Relaxed structures: In0.5Al0.125Ga0.375As/In0.4375Al0.5625As0.9375Sb0.0625 on InP(001)

Each layer is strained to the substrate's lattice, and an alloy is one quasirandom cell.

A superlattice of the two layers (Al15As47Ga7In26Sb), relaxed in r2SCAN:
96
Lattice="8.3226 0 0 0 8.3226 0 0 0 35.1327" pbc="T T T"
Al 4.175 4.234 0.743
In 8.3 8.247 0.709
In 8.303 4.225 0.754
In 4.177 8.241 0.776
As 2.19 4.2 2.153
As 6.129 4.283 2.231
As 6.257 8.203 2.346
As 2.058 8.304 2.269
In 2.118 2.129 3.737
In 6.209 2.117 3.728
In 2.11 6.211 3.795
Ga 6.209 6.202 3.756
As 8.207 6.138 5.171
As -0.001 2.193 5.252
As 4.278 6.247 5.275
As 4.166 2.081 5.361
Ga 8.282 4.194 6.647
Ga 4.196 4.191 6.652
Al 4.197 8.299 6.661
In 8.283 8.301 6.654
As 2.078 4.261 7.945
As 2.186 8.219 8.043
As 6.24 4.162 8.055
As 6.131 0.008 8.154
Ga 2.114 6.208 9.433
Ga 6.213 6.216 9.446
In 2.115 2.11 9.454
Ga 6.208 2.114 9.46
As 0.002 6.246 10.734
As 8.214 2.068 10.84
As 4.164 6.126 10.84
As 4.274 2.191 10.952
In 8.281 4.191 12.337
In 4.198 8.287 12.332
Al 4.2 4.193 12.357
In 8.272 8.283 12.373
As 2.177 4.148 13.723
As 2.093 0.019 13.846
As 6.144 4.263 13.859
As 6.212 8.219 13.982
In 2.115 6.206 15.317
In 2.125 2.124 15.373
In 6.202 2.116 15.385
Ga 6.2 6.201 15.363
As 8.233 6.213 16.718
As 4.244 6.142 16.845
As 0.007 2.098 16.885
As 4.158 2.174 17.013
In 8.309 8.259 18.336
Al 4.176 4.216 18.36
In 8.311 4.218 18.384
In 4.174 8.263 18.385
As 2.194 4.294 19.81
As 6.13 4.268 19.831
As 2.066 8.201 19.919
As 6.258 8.223 19.941
In 2.105 2.116 21.283
In 6.225 2.117 21.319
Al 2.113 6.212 21.34
Al 6.215 6.211 21.317
As 8.309 6.122 22.64
As 4.182 6.241 22.742
As 0.012 2.18 22.831
As 4.155 2.079 22.886
Al 4.179 4.18 24.144
Al 4.18 8.301 24.147
Al 8.306 4.205 24.178
In 8.301 8.261 24.189
As 2.1 4.249 25.461
As 6.223 4.153 25.552
As 2.212 8.241 25.573
As 6.107 0.015 25.662
Al 2.227 6.209 26.911
Al 6.111 6.213 26.918
In 2.108 2.118 27.012
Al 6.203 2.115 27.014
Sb 0.012 6.26 28.282
As 8.217 2.071 28.421
As 4.165 6.117 28.398
As 4.26 2.191 28.523
Al 4.178 4.196 29.939
In 4.175 8.277 29.905
In 8.308 0.033 30.046
In 8.311 4.134 30
As 2.2 4.234 31.408
As 6.125 4.266 31.428
As 2.129 8.254 31.53
As 6.192 8.23 31.552
In 6.18 2.122 32.93
Al 2.12 6.207 32.881
Al 6.206 6.209 32.916
In 2.155 2.12 32.969
As 0.008 6.21 34.18
As 4.156 6.143 34.313
As 8.31 2.094 34.409
As 4.19 2.172 34.588
